Relaxed structures: I-42d CuInS2(101) on P-3m1 CaMg2As2(10-11)

3 cells of CuInS2(101) on 3 of CaMg2As2(10-11), with [13-1] along [1-10-1]; the film is strained by +5.0% and −2.6% in the plane and −0.5% along its normal. The learned potential PET-MAD placed the film on the substrate, for up to three pairs of terminations. DFT then relaxed up to 6 Å on each side of the interface, with the rest of the substrate held and the rest of the film rigid, and the same atoms of each slab alone.

The interface (36 As, 18 Ca, 30 Cu, 30 In, 36 Mg and 60 S atoms), relaxed in r2SCAN+rVV10:
210
Lattice="-6.5032 -8.031 0 6.5032 -8.031 0 0 0 57.6" pbc="T T F"
Mg -2.169 -12.252 7.056
Mg 2.166 -12.252 7.056
Mg -0.001 -4.221 7.056
As -0.001 -10.919 7.489
As -2.169 -2.888 7.489
As 2.167 -2.888 7.489
Ca -2.168 -8.727 7.856
Ca 2.167 -8.727 7.856
Ca -0.001 -0.696 7.856
As -4.337 -6.639 8.034
As -0.002 -6.639 8.034
As 4.334 -6.639 8.034
Mg -0.001 -13.411 8.852
Mg -2.169 -5.38 8.852
Mg 2.167 -5.38 8.852
Mg -4.336 -10.521 10.108
Mg -0.001 -10.521 10.108
Mg 4.335 -10.521 10.108
As -2.169 -9.185 10.833
As 2.166 -9.185 10.833
As -0.002 -1.154 10.833
Ca -4.336 -7.014 11.117
Ca 0 -7.014 11.117
Ca 4.335 -7.014 11.117
As -0.001 -12.902 11.431
As -2.168 -4.87 11.431
As 2.167 -4.87 11.431
Mg -2.168 -11.585 12.117
Mg 2.168 -11.585 12.117
Mg 0 -3.554 12.117
Mg -2.168 -8.733 13.44
Mg 2.168 -8.733 13.44
Mg 0 -0.702 13.44
As -4.335 -7.425 14.164
As 0 -7.425 14.164
As 4.335 -7.425 14.164
Ca 0 -13.297 14.438
Ca -2.168 -5.266 14.438
Ca 2.168 -5.266 14.438
As -2.168 -11.138 14.712
As 2.168 -11.138 14.712
As 0 -3.107 14.712
Mg -4.335 -9.83 15.436
Mg 0 -9.83 15.436
Mg 4.335 -9.83 15.436
Mg -4.335 -6.978 16.759
Mg 0 -6.978 16.759
Mg 4.335 -6.978 16.759
As 0 -13.7 17.483
As -2.168 -5.669 17.483
As 2.168 -5.669 17.483
Ca -2.168 -11.542 17.757
Ca 2.168 -11.542 17.757
Ca 0 -3.511 17.757
As -4.335 -9.383 18.031
As 0 -9.383 18.031
As 4.335 -9.383 18.031
Mg -2.168 -8.074 18.755
Mg 2.168 -8.074 18.755
Mg 0 -0.043 18.755
Mg 0 -13.254 20.078
Mg -2.168 -5.223 20.078
Mg 2.168 -5.223 20.078
As -2.185 -11.925 20.737
As 2.179 -11.971 20.809
As 0.003 -3.881 20.805
Ca 0.007 -9.807 21.033
Ca -4.34 -9.77 21.052
Ca 4.335 -9.787 21.076
As 2.197 -7.634 21.317
As -0.007 -15.676 21.393
As -2.186 -7.622 21.354
Mg 0.024 -6.323 22.004
Mg -4.359 -6.329 22.114
Mg 4.34 -6.28 22.068
Mg -2.222 -11.47 23.307
Mg 2.128 -11.463 23.394
Mg 0.042 -3.498 23.425
As -0.001 -10.135 23.96
As 4.308 -10.219 24.2
As -4.381 -10.13 24.299
Ca -2.053 -8.04 24.315
Ca 2.124 -8.027 24.264
Ca 6.384 -7.961 24.593
As 0.034 -5.92 24.556
As 4.286 -5.787 24.64
As -4.468 -5.81 24.766
Mg -2.13 -4.592 25.304
Mg -0.161 -12.355 25.378
Mg 2.105 -4.683 25.511
Cu -2.829 -10.565 25.915
Cu 3.842 -9.85 26.498
Cu -3.588 -6.506 26.824
S -1.103 -10.429 27.195
S 5.22 -8.201 27.182
S -1.617 -5.528 27.5
S 2.429 -10.589 28.192
S 2.314 -5.293 28.151
Cu 0.458 -11.66 28.266
S -4.169 -8.086 28.312
Cu 0.346 -6.303 28.275
Cu 0.366 -1.056 28.345
In 4.344 -6.671 28.848
In -2.136 -9.36 29.126
In -2.23 -3.937 29.195
S -0.253 -13.223 29.661
S -0.229 -7.861 29.78
S -0.25 -2.566 29.827
In 1.711 -4.022 30.249
In 1.733 -9.297 30.279
In -4.819 -6.66 30.272
S 3.7 -7.921 30.966
S -2.841 -10.728 31.076
S -2.868 -5.359 31.123
Cu -0.94 -11.996 31.501
Cu 5.505 -9.237 31.545
Cu -0.965 -6.599 31.548
S 0.976 -10.834 32.129
S -5.527 -8.157 32.129
S 0.977 -5.48 32.129
Cu 2.925 -11.968 32.736
Cu -3.578 -9.291 32.736
Cu 2.925 -6.614 32.736
S -1.692 -13.36 33.211
S -1.692 -8.006 33.211
S -1.692 -2.652 33.211
In 0.32 -14.652 33.977
In 0.32 -9.298 33.977
In 0.32 -3.945 33.977
S 2.262 -13.192 34.575
S -4.241 -10.515 34.575
S 2.262 -7.838 34.575
In -2.305 -11.979 35.183
In 4.198 -9.302 35.183
In -2.305 -6.625 35.183
S -0.291 -10.687 35.942
S 6.212 -8.01 35.942
S -0.291 -5.333 35.942
Cu 1.594 -11.971 36.417
Cu -4.909 -9.294 36.417
Cu 1.594 -6.617 36.417
S 3.537 -10.834 37.029
S -2.966 -8.157 37.029
S 3.537 -5.48 37.029
Cu -1.017 -14.645 37.636
Cu -1.017 -9.291 37.636
Cu -1.017 -3.937 37.636
S 0.869 -13.36 38.111
S 0.869 -8.006 38.111
S 0.869 -2.652 38.111
In 2.881 -9.298 38.876
In -3.622 -6.622 38.876
In 2.881 -3.945 38.876
S -1.68 -10.515 39.474
S 4.823 -7.838 39.474
S -1.68 -5.161 39.474
In 0.255 -11.979 40.083
In 0.255 -6.625 40.083
In 0.256 -1.271 40.083
S 2.27 -10.687 40.842
S -4.234 -8.01 40.842
S 2.27 -5.333 40.842
Cu -2.348 -9.294 41.316
Cu 4.155 -6.617 41.316
Cu -2.348 -3.94 41.316
S -0.405 -13.511 41.928
S -0.405 -8.157 41.928
S -0.405 -2.803 41.928
Cu 1.544 -9.291 42.535
Cu -4.959 -6.614 42.535
Cu 1.544 -3.937 42.535
S -3.074 -10.683 43.01
S 3.429 -8.006 43.01
S -3.074 -5.329 43.01
In -1.061 -11.975 43.776
In 5.442 -9.298 43.776
In -1.061 -6.622 43.776
S 0.881 -10.515 44.374
S -5.622 -7.838 44.374
S 0.881 -5.161 44.374
In 2.816 -11.979 44.982
In -3.687 -9.302 44.982
In 2.816 -6.625 44.982
S -1.696 -13.364 45.732
S -1.696 -8.01 45.732
S -1.696 -2.656 45.732
Cu 0.204 -14.628 46.218
Cu 0.204 -9.274 46.218
Cu 0.204 -3.92 46.218
S 2.116 -8.123 46.831
S -4.388 -5.447 46.831
S 2.116 -2.77 46.831
Cu -2.516 -12.081 47.478
Cu 3.987 -9.404 47.478
Cu -2.516 -6.727 47.478
S -0.599 -10.764 47.809
S 5.904 -8.087 47.809
S -0.599 -5.41 47.809
In 1.465 -11.956 48.74
In -5.038 -9.279 48.74
In 1.465 -6.602 48.74
In -1.102 -14.251 49.29
In -1.102 -8.897 49.29
In -1.102 -3.543 49.29
S 3.284 -10.427 49.406
S -3.219 -7.75 49.406
S 3.284 -5.073 49.406
S 0.674 -13.336 50.576
S 0.674 -7.982 50.576
S 0.674 -2.628 50.576

The strained slab of I-42d CuInS2(101) alone (30 Cu, 30 In and 60 S atoms), relaxed in r2SCAN+rVV10:
120
Lattice="-6.5032 -8.031 0 6.5032 -8.031 0 0 0 38.4" pbc="T T F"
S -1.431 -10.613 7.386
S 5.072 -7.936 7.386
S -1.431 -5.259 7.386
Cu -2.923 -12.027 7.947
Cu 3.58 -9.35 7.947
Cu -2.923 -6.673 7.947
Cu 0.054 -11.661 8.639
Cu 0.054 -6.307 8.639
Cu 0.054 -0.953 8.639
S 2.228 -10.795 8.779
S -4.275 -8.118 8.779
S 2.228 -5.441 8.779
In -2.149 -9.418 9.401
In 4.354 -6.741 9.401
In -2.149 -4.064 9.401
S -0.27 -13.25 10.155
S -0.27 -7.896 10.155
S -0.27 -2.542 10.155
In 1.704 -9.318 10.748
In -4.8 -6.641 10.748
In 1.704 -3.964 10.748
S -2.817 -10.671 11.478
S 3.686 -7.994 11.478
S -2.817 -5.317 11.478
Cu -0.975 -11.986 11.956
Cu -0.975 -6.632 11.956
Cu -0.975 -1.278 11.956
S 0.96 -10.849 12.564
S -5.543 -8.172 12.564
S 0.96 -5.495 12.564
Cu 2.909 -11.983 13.171
Cu -3.594 -9.306 13.171
Cu 2.909 -6.629 13.171
S -1.709 -13.375 13.646
S -1.709 -8.021 13.646
S -1.709 -2.667 13.646
In 0.303 -14.667 14.412
In 0.303 -9.313 14.412
In 0.303 -3.959 14.412
S 2.245 -13.207 15.01
S -4.258 -10.53 15.01
S 2.245 -7.853 15.01
In -2.322 -11.994 15.618
In 4.181 -9.317 15.618
In -2.322 -6.64 15.618
S -0.308 -10.702 16.377
S 6.195 -8.025 16.377
S -0.308 -5.348 16.377
Cu 1.578 -11.986 16.852
Cu -4.926 -9.309 16.852
Cu 1.578 -6.632 16.852
S 3.521 -10.849 17.464
S -2.983 -8.172 17.464
S 3.521 -5.495 17.464
Cu -1.034 -14.66 18.07
Cu -1.034 -9.306 18.07
Cu -1.034 -3.952 18.07
S 0.852 -13.375 18.546
S 0.852 -8.021 18.546
S 0.852 -2.667 18.546
In 2.864 -9.313 19.311
In -3.639 -6.636 19.311
In 2.864 -3.96 19.311
S -1.697 -10.53 19.909
S 4.806 -7.853 19.909
S -1.697 -5.176 19.909
In 0.239 -11.994 20.518
In 0.239 -6.64 20.518
In 0.239 -1.286 20.518
S 2.253 -10.702 21.277
S -4.25 -8.025 21.277
S 2.253 -5.348 21.277
Cu -2.365 -9.309 21.751
Cu 4.138 -6.632 21.751
Cu -2.365 -3.955 21.751
S -0.422 -13.526 22.363
S -0.422 -8.172 22.363
S -0.422 -2.818 22.363
Cu 1.527 -9.306 22.97
Cu -4.976 -6.629 22.97
Cu 1.527 -3.952 22.97
S -3.091 -10.698 23.445
S 3.413 -8.021 23.445
S -3.09 -5.344 23.445
In -1.078 -11.99 24.21
In 5.425 -9.313 24.21
In -1.078 -6.636 24.21
S 0.864 -10.53 24.809
S -5.639 -7.853 24.809
S 0.864 -5.176 24.809
In 2.8 -11.994 25.417
In -3.704 -9.317 25.417
In 2.8 -6.64 25.417
S -1.713 -13.379 26.167
S -1.713 -8.025 26.167
S -1.713 -2.671 26.167
Cu 0.187 -14.643 26.652
Cu 0.187 -9.289 26.652
Cu 0.187 -3.935 26.652
S 2.099 -8.139 27.266
S -4.404 -5.462 27.266
S 2.099 -2.784 27.266
Cu -2.533 -12.096 27.913
Cu 3.97 -9.419 27.913
Cu -2.533 -6.742 27.913
S -0.615 -10.779 28.243
S 5.888 -8.102 28.243
S -0.615 -5.426 28.243
In 1.449 -11.971 29.175
In -5.054 -9.294 29.175
In 1.449 -6.617 29.175
In -1.119 -14.266 29.724
In -1.119 -8.912 29.724
In -1.119 -3.558 29.724
S 3.267 -10.442 29.841
S -3.236 -7.765 29.841
S 3.267 -5.088 29.841
S 0.657 -13.351 31.011
S 0.657 -7.997 31.011
S 0.657 -2.643 31.011

The interface (36 As, 18 Ca, 30 Cu, 30 In, 36 Mg and 60 S atoms), relaxed in r2SCAN+rVV10:
210
Lattice="-6.5032 -8.031 0 6.5032 -8.031 0 0 0 57.6" pbc="T T F"
Mg -2.169 -12.252 7.074
Mg 2.166 -12.252 7.074
Mg -0.001 -4.221 7.074
As -0.001 -10.919 7.506
As -2.169 -2.888 7.506
As 2.167 -2.888 7.506
Ca -2.168 -8.727 7.873
Ca 2.167 -8.727 7.873
Ca -0.001 -0.696 7.873
As -4.337 -6.639 8.052
As -0.002 -6.639 8.052
As 4.334 -6.639 8.052
Mg -0.001 -13.411 8.869
Mg -2.169 -5.38 8.869
Mg 2.167 -5.38 8.869
Mg -4.336 -10.521 10.126
Mg -0.001 -10.521 10.126
Mg 4.335 -10.521 10.126
As -2.169 -9.185 10.851
As 2.166 -9.185 10.851
As -0.002 -1.154 10.851
Ca -4.336 -7.014 11.134
Ca 0 -7.014 11.134
Ca 4.335 -7.014 11.134
As -0.001 -12.902 11.448
As -2.168 -4.87 11.448
As 2.167 -4.87 11.448
Mg -2.168 -11.585 12.134
Mg 2.168 -11.585 12.134
Mg 0 -3.554 12.134
Mg -2.168 -8.733 13.457
Mg 2.168 -8.733 13.457
Mg 0 -0.702 13.457
As -4.335 -7.425 14.181
As 0 -7.425 14.181
As 4.335 -7.425 14.181
Ca 0 -13.297 14.455
Ca -2.168 -5.266 14.455
Ca 2.168 -5.266 14.455
As -2.168 -11.138 14.729
As 2.168 -11.138 14.729
As 0 -3.107 14.729
Mg -4.335 -9.83 15.453
Mg 0 -9.83 15.453
Mg 4.335 -9.83 15.453
Mg -4.335 -6.978 16.776
Mg 0 -6.978 16.776
Mg 4.335 -6.978 16.776
As 0 -13.7 17.5
As -2.168 -5.669 17.5
As 2.168 -5.669 17.5
Ca -2.168 -11.542 17.774
Ca 2.168 -11.542 17.774
Ca 0 -3.511 17.774
As -4.335 -9.383 18.048
As 0 -9.383 18.048
As 4.335 -9.383 18.048
Mg -2.168 -8.074 18.772
Mg 2.168 -8.074 18.772
Mg 0 -0.043 18.772
Mg 0 -13.254 20.095
Mg -2.168 -5.223 20.095
Mg 2.168 -5.223 20.095
As 2.19 -11.89 20.768
As -0.02 -3.912 20.781
As -2.163 -11.983 20.863
Ca 4.356 -9.778 20.997
Ca -4.35 -9.799 21.082
Ca -0.014 -9.78 21.102
As -2.181 -7.622 21.348
As -0.029 -15.684 21.377
As 2.208 -7.645 21.417
Mg -4.362 -6.299 21.99
Mg 0 -6.336 22.086
Mg 4.362 -6.328 22.107
Mg 2.108 -11.437 23.366
Mg 0.013 -3.504 23.384
Mg -2.152 -11.411 23.453
As -4.371 -10.155 24.008
As -0.027 -10.067 24.097
Ca -2.258 -8.081 24.355
As 4.42 -10.321 24.477
Ca -6.368 -8.077 24.519
As -4.528 -5.781 24.47
Ca 2.089 -8.06 24.562
As 0.008 -5.909 24.648
As 4.414 -5.871 24.922
Mg -2.252 -4.885 25.314
Mg 2.06 -4.453 25.329
Mg 0.146 -12.244 25.482
S 2.387 -9.139 27.125
S -3.172 -6.541 27.137
S -3.337 -11.401 27.166
In 4.612 -10.169 27.191
In -1.923 -13.384 27.554
S 0.162 -11.918 28.049
S 0.11 -0.767 27.96
S 0.547 -6.112 28.336
In -1.497 -7.305 28.68
In 2.213 -13.076 28.804
In -4.502 -10.155 28.87
In 2.213 -7.767 29.083
S -2.299 -3.602 29.368
S 4.229 -6.485 29.712
S -2.294 -9.271 29.835
Cu -0.39 -10.636 29.929
Cu 6.145 -7.817 30.002
Cu -0.492 -4.894 30.003
S -4.986 -6.571 30.673
S 1.472 -3.797 30.671
S 1.398 -9.372 30.775
Cu 3.442 -10.456 31.216
Cu -3.07 -7.68 31.336
Cu 3.353 -5.019 31.277
S 5.288 -9.11 31.75
S -1.187 -6.352 31.743
S -1.228 -11.829 31.776
In 0.769 -13.081 32.533
In 0.769 -7.727 32.533
In 0.769 -2.373 32.533
S 2.711 -11.62 33.131
S -3.792 -8.943 33.131
S 2.711 -6.266 33.131
In -1.856 -10.407 33.739
In 4.647 -7.73 33.739
In -1.856 -5.053 33.739
S 0.158 -14.469 34.498
S 0.158 -9.115 34.498
S 0.158 -3.761 34.498
Cu 2.043 -10.399 34.973
Cu -4.46 -7.722 34.973
Cu 2.043 -5.045 34.973
S -2.517 -11.939 35.585
S 3.986 -9.262 35.585
S -2.517 -6.585 35.585
Cu -0.568 -13.073 36.191
Cu -0.568 -7.719 36.191
Cu -0.568 -2.365 36.191
S 1.318 -11.788 36.667
S -5.185 -9.111 36.667
S 1.318 -6.434 36.667
In -3.173 -10.404 37.432
In 3.33 -7.727 37.432
In -3.173 -5.05 37.432
S -1.231 -14.297 38.03
S -1.231 -8.943 38.03
S -1.231 -3.589 38.03
In 0.705 -10.407 38.639
In -5.799 -7.73 38.639
In 0.704 -5.053 38.639
S 2.719 -9.115 39.398
S -3.785 -6.438 39.398
S 2.719 -3.761 39.398
Cu -1.899 -13.076 39.872
Cu -1.899 -7.722 39.872
Cu -1.899 -2.368 39.872
S 0.044 -11.939 40.484
S 0.044 -6.585 40.484
S 0.044 -1.231 40.484
Cu 1.993 -13.073 41.091
Cu -4.51 -10.396 41.091
Cu 1.993 -7.719 41.091
S -2.625 -9.111 41.566
S 3.878 -6.434 41.566
S -2.625 -3.757 41.566
In -0.613 -10.404 42.332
In 5.891 -7.727 42.332
In -0.613 -5.05 42.332
S 1.33 -14.297 42.93
S 1.33 -8.943 42.93
S 1.33 -3.589 42.93
In 3.265 -10.407 43.538
In -3.238 -7.73 43.538
In 3.265 -5.053 43.538
S -1.224 -11.792 44.297
S 5.279 -9.115 44.297
S -1.224 -6.438 44.297
Cu 0.662 -13.076 44.772
Cu 0.662 -7.722 44.772
Cu 0.662 -2.368 44.772
S 2.605 -11.939 45.384
S -3.899 -9.262 45.384
S 2.605 -6.585 45.384
Cu -1.971 -10.4 45.986
Cu 4.532 -7.723 45.986
Cu -1.971 -5.046 45.986
S -0.124 -14.44 46.462
S -0.124 -9.086 46.462
S -0.124 -3.732 46.462
In 1.855 -10.409 47.203
In -4.648 -7.732 47.203
In 1.855 -5.055 47.203
S -2.68 -11.663 47.779
S 3.823 -8.986 47.779
S -2.681 -6.309 47.779
In -0.806 -13.186 48.54
In -0.806 -7.832 48.54
In -0.806 -2.478 48.54
S 1.332 -11.908 49.147
S -5.171 -9.231 49.147
S 1.332 -6.554 49.147
Cu -2.988 -10.078 49.312
Cu 3.515 -7.401 49.312
Cu -2.988 -4.724 49.312
Cu -0.006 -15.794 49.962
Cu -0.006 -10.44 49.962
Cu -0.006 -5.086 49.962
S -1.495 -9.034 50.554
S 5.008 -6.357 50.554
S -1.495 -3.68 50.554

The strained slab of I-42d CuInS2(101) alone (30 Cu, 30 In and 60 S atoms), relaxed in r2SCAN+rVV10:
120
Lattice="-6.5032 -8.031 0 6.5032 -8.031 0 0 0 38.4" pbc="T T F"
S 2.885 -9.094 7.391
S -3.618 -6.417 7.391
S 2.885 -3.743 7.39
S 0.28 -11.544 8.561
S 0.279 -6.19 8.561
S 0.279 -0.837 8.562
In -1.841 -12.688 8.674
In 4.661 -10.009 8.674
In -1.842 -7.334 8.675
In 2.094 -13.072 9.23
In -4.408 -10.396 9.23
In 2.095 -7.718 9.23
S -2.34 -9.204 10.155
S 4.163 -6.527 10.154
S -2.341 -3.849 10.154
Cu -0.425 -10.521 10.489
Cu 6.074 -7.844 10.487
Cu -0.427 -5.168 10.488
S 1.447 -9.242 11.139
S -5.057 -6.565 11.139
S 1.447 -3.889 11.139
Cu 3.356 -10.394 11.746
Cu -3.147 -7.717 11.745
Cu 3.357 -5.04 11.746
S -1.246 -11.805 12.234
S 5.256 -9.127 12.234
S -1.247 -6.451 12.234
In 0.739 -13.099 12.988
In 0.739 -7.745 12.988
In 0.739 -2.391 12.988
S 2.681 -11.639 13.587
S -3.822 -8.962 13.587
S 2.681 -6.285 13.587
In -1.887 -10.425 14.195
In 4.617 -7.748 14.195
In -1.887 -5.071 14.195
S 0.127 -14.488 14.954
S 0.128 -9.134 14.954
S 0.128 -3.78 14.954
Cu 2.013 -10.418 15.428
Cu -4.49 -7.741 15.428
Cu 2.013 -5.064 15.428
S -2.547 -11.958 16.041
S 3.956 -9.281 16.041
S -2.547 -6.604 16.041
Cu -0.598 -13.092 16.647
Cu -0.598 -7.738 16.647
Cu -0.598 -2.384 16.647
S 1.287 -11.807 17.122
S -5.216 -9.13 17.122
S 1.287 -6.453 17.122
In -3.204 -10.422 17.888
In 3.3 -7.745 17.888
In -3.204 -5.068 17.888
S -1.261 -14.316 18.486
S -1.262 -8.962 18.486
S -1.262 -3.608 18.486
In 0.674 -10.425 19.095
In -5.829 -7.748 19.095
In 0.674 -5.071 19.095
S 2.688 -9.134 19.854
S -3.815 -6.457 19.854
S 2.688 -3.78 19.854
Cu -1.929 -13.095 20.328
Cu -1.929 -7.741 20.328
Cu -1.929 -2.387 20.328
S 0.014 -11.958 20.94
S 0.013 -6.604 20.94
S 0.014 -1.25 20.94
Cu 1.963 -13.092 21.547
Cu -4.541 -10.415 21.547
Cu 1.962 -7.738 21.547
S -2.655 -9.13 22.022
S 3.848 -6.453 22.022
S -2.655 -3.776 22.022
In -0.643 -10.422 22.787
In 5.86 -7.745 22.787
In -0.643 -5.068 22.787
S 1.299 -14.316 23.386
S 1.299 -8.962 23.386
S 1.299 -3.608 23.386
In 3.235 -10.425 23.994
In -3.268 -7.748 23.994
In 3.235 -5.071 23.994
S -1.254 -11.811 24.753
S 5.249 -9.134 24.753
S -1.254 -6.457 24.753
Cu 0.631 -13.095 25.227
Cu 0.632 -7.741 25.227
Cu 0.631 -2.387 25.227
S 2.574 -11.958 25.839
S -3.929 -9.281 25.839
S 2.574 -6.604 25.839
Cu -2.001 -10.419 26.442
Cu 4.502 -7.742 26.442
Cu -2.001 -5.065 26.442
S -0.154 -14.459 26.918
S -0.154 -9.105 26.918
S -0.154 -3.751 26.918
In 1.824 -10.428 27.658
In -4.679 -7.751 27.658
In 1.824 -5.074 27.658
S -2.711 -11.681 28.235
S 3.792 -9.004 28.235
S -2.711 -6.327 28.235
In -0.836 -13.205 28.996
In -0.836 -7.851 28.996
In -0.836 -2.497 28.996
S 1.302 -11.926 29.603
S -5.201 -9.249 29.603
S 1.302 -6.572 29.603
Cu -3.019 -10.097 29.768
Cu 3.485 -7.42 29.768
Cu -3.019 -4.743 29.768
Cu -0.037 -15.812 30.418
Cu -0.037 -10.458 30.418
Cu -0.037 -5.104 30.418
S -1.526 -9.053 31.01
S 4.978 -6.376 31.01
S -1.526 -3.699 31.01
